Relaxed structures: Fm-3m PbS(110) on P-43m Cu3VS4(110)

3 cells of PbS(110) on 2 of Cu3VS4(110), with [1-1-2] along [1-10]; the film is strained by +3.8% and +3.8% in the plane and −3.1% along its normal. The learned potential PET-MAD placed the film on the substrate, for up to three pairs of terminations. DFT then relaxed up to 6 Å on each side of the interface, with the rest of the substrate held and the rest of the film rigid, and the same atoms of each slab alone.

The interface (36 Cu, 33 Pb, 81 S and 12 V atoms), relaxed in r2SCAN+rVV10:
162
Lattice="0 7.5549 0 -10.6843 0 0 0 0 60.48" pbc="T T F"
S -6.729 0.12 7.89
S -1.387 0.12 7.89
Cu -7.782 1.986 8.253
Cu -2.44 1.986 8.253
Cu -5.342 0.023 9.701
Cu 0 0.023 9.701
S -9.258 5.793 9.662
S -3.916 5.793 9.662
V -8.016 7.538 9.697
V -2.674 7.538 9.697
S -9.322 1.861 9.785
S -3.98 1.861 9.785
S -6.744 7.523 11.502
S -1.402 7.523 11.502
Cu -7.989 1.869 11.628
Cu -2.647 1.869 11.628
Cu -8.056 5.657 11.59
Cu -2.714 5.657 11.59
S -6.742 3.78 11.706
S -1.4 3.78 11.706
S -9.287 1.975 13.505
S -3.945 1.975 13.505
V -8.013 3.777 13.505
Cu -5.342 3.777 13.505
V -2.671 3.777 13.505
Cu 0 3.777 13.505
S -9.287 5.58 13.505
S -3.945 5.58 13.505
S -6.739 3.777 15.307
S -1.397 3.777 15.307
Cu -8.013 1.889 15.394
Cu -2.671 1.889 15.394
Cu -8.013 5.666 15.394
Cu -2.671 5.666 15.394
S -6.739 0 15.481
S -1.397 0 15.481
V -8.013 0 17.283
Cu -5.342 0 17.283
V -2.671 0 17.283
Cu 0 0 17.283
S -9.287 1.802 17.283
S -3.945 1.802 17.283
S -9.287 5.753 17.283
S -3.945 5.753 17.283
S -6.739 0 19.085
S -1.397 0 19.085
Cu -8.013 1.889 19.172
Cu -2.671 1.889 19.172
Cu -8.013 5.666 19.172
Cu -2.671 5.666 19.172
S -6.739 3.777 19.258
S -1.397 3.777 19.258
S -9.287 1.975 21.06
S -3.945 1.975 21.06
V -8.013 3.777 21.06
Cu -5.342 3.777 21.06
V -2.671 3.777 21.06
Cu 0 3.777 21.06
S -9.287 5.58 21.06
S -3.945 5.58 21.06
Cu -8.013 1.889 22.949
Cu -2.671 1.889 22.949
S -6.739 3.777 22.862
S -1.397 3.777 22.862
Cu -8.013 5.666 22.949
Cu -2.671 5.666 22.949
S -6.739 0 23.036
S -1.397 0 23.036
V -8.012 0.004 24.839
Cu -5.341 0.01 24.833
V -2.671 0.004 24.837
S -9.302 1.793 24.821
S -3.943 1.806 24.832
S -3.948 5.761 24.845
Cu -10.683 7.537 24.833
S -9.272 5.748 24.856
S -6.734 0.028 26.636
S -1.391 0.006 26.634
Cu -8.055 1.898 26.716
Cu -2.657 1.899 26.713
S -1.391 3.809 26.749
Cu -7.972 5.683 26.741
Cu -2.677 5.688 26.741
S -6.744 3.762 26.777
Cu -5.298 3.688 28.534
Cu -10.649 3.861 28.528
S -9.291 2.035 28.612
S -3.844 1.958 28.643
V -7.996 3.758 28.599
V -2.626 3.762 28.576
S -3.971 5.554 28.645
S -9.196 5.641 28.68
S -6.693 3.716 30.344
S -1.365 3.854 30.323
Cu -7.884 5.608 30.489
Cu -3.432 4.883 30.727
Pb -5.784 1.602 32.191
Pb -9.585 3.723 32.222
S -7.505 6.8 32.28
Pb -2.082 6.779 32.309
S -0.404 1.427 32.475
S -4.111 4.043 32.607
S -7.585 2.704 34.035
S -0.484 5.261 34.024
S -3.949 0.218 34.128
Pb -9.303 0.261 34.224
Pb -5.867 5.448 34.165
Pb -2.213 2.856 34.282
Pb -5.785 1.592 36.363
S -0.19 1.857 36.42
Pb -9.337 4.09 36.402
S -3.799 4.344 36.409
Pb -2.273 6.604 36.353
S -7.327 6.903 36.468
Pb -9.226 0.428 38.367
S -3.884 0.428 38.367
S -7.445 2.947 38.367
Pb -2.103 2.947 38.367
Pb -5.665 5.465 38.367
S -0.322 5.465 38.367
Pb -5.665 1.688 40.403
S -0.322 1.688 40.403
Pb -9.226 4.206 40.403
S -3.884 4.206 40.403
S -7.445 6.724 40.403
Pb -2.103 6.724 40.403
Pb -9.226 0.428 42.438
S -3.884 0.428 42.438
S -7.445 2.947 42.438
Pb -2.103 2.947 42.438
Pb -5.665 5.465 42.438
S -0.322 5.465 42.438
Pb -5.665 1.688 44.474
S -0.322 1.688 44.474
Pb -9.226 4.206 44.474
S -3.884 4.206 44.474
S -7.445 6.724 44.474
Pb -2.103 6.724 44.474
Pb -9.226 0.428 46.509
S -3.884 0.428 46.509
S -7.445 2.947 46.509
Pb -2.103 2.947 46.509
Pb -5.665 5.465 46.509
S -0.322 5.465 46.509
S -0.198 1.865 48.449
S -3.76 4.383 48.449
S -7.321 6.902 48.449
Pb -5.757 1.562 48.485
Pb -9.319 4.08 48.485
Pb -2.196 6.599 48.485
Pb -9.29 0.347 50.725
Pb -2.167 2.865 50.725
Pb -5.729 5.384 50.725
S -3.997 0.264 50.819
S -7.558 2.782 50.819
S -0.436 5.3 50.819
S -0.527 1.404 52.485
S -4.088 3.922 52.485
S -7.65 6.441 52.485
Pb -5.608 1.765 52.578
Pb -9.169 4.283 52.578
Pb -2.047 6.801 52.578

The strained slab of Fm-3m PbS(110) alone (33 Pb and 33 S atoms), relaxed in r2SCAN+rVV10:
66
Lattice="0 7.5549 0 -10.6843 0 0 0 0 33.6" pbc="T T F"
Pb -5.896 1.36 6.681
S -0.292 1.73 6.744
Pb -9.458 3.878 6.68
S -3.853 4.25 6.745
Pb -2.335 6.398 6.68
S -7.415 6.767 6.744
S -3.966 0.312 8.446
S -7.528 2.83 8.446
S -0.404 5.349 8.445
Pb -9.321 0.293 8.512
Pb -2.198 2.811 8.513
Pb -5.76 5.329 8.514
Pb -5.774 1.536 10.745
Pb -9.334 4.053 10.746
Pb -2.212 6.571 10.746
S -0.211 1.846 10.775
S -3.773 4.363 10.776
S -7.335 6.882 10.776
Pb -9.237 0.414 12.724
S -3.894 0.414 12.724
S -7.456 2.932 12.724
Pb -2.114 2.932 12.724
Pb -5.675 5.45 12.724
S -0.333 5.45 12.724
Pb -5.675 1.673 14.759
S -0.333 1.673 14.759
Pb -9.237 4.191 14.759
S -3.894 4.191 14.759
S -7.456 6.709 14.759
Pb -2.114 6.709 14.759
Pb -9.237 0.414 16.795
S -3.894 0.414 16.795
S -7.456 2.932 16.795
Pb -2.114 2.932 16.795
Pb -5.675 5.45 16.795
S -0.333 5.45 16.795
Pb -5.675 1.673 18.831
S -0.333 1.673 18.831
Pb -9.237 4.191 18.831
S -3.894 4.191 18.831
S -7.456 6.709 18.831
Pb -2.114 6.709 18.831
Pb -9.237 0.414 20.866
S -3.894 0.414 20.866
S -7.456 2.932 20.866
Pb -2.114 2.932 20.866
Pb -5.675 5.45 20.866
S -0.333 5.45 20.866
Pb -5.768 1.547 22.842
S -0.209 1.85 22.806
Pb -9.329 4.066 22.842
S -3.77 4.369 22.806
Pb -2.207 6.584 22.842
S -7.332 6.887 22.806
Pb -9.301 0.332 25.082
Pb -2.178 2.851 25.082
Pb -5.739 5.369 25.082
S -4.008 0.249 25.176
S -7.569 2.767 25.176
S -0.446 5.285 25.176
S -0.538 1.389 26.842
S -4.099 3.907 26.842
S -7.661 6.426 26.842
Pb -5.619 1.75 26.935
Pb -9.18 4.268 26.935
Pb -2.057 6.787 26.935
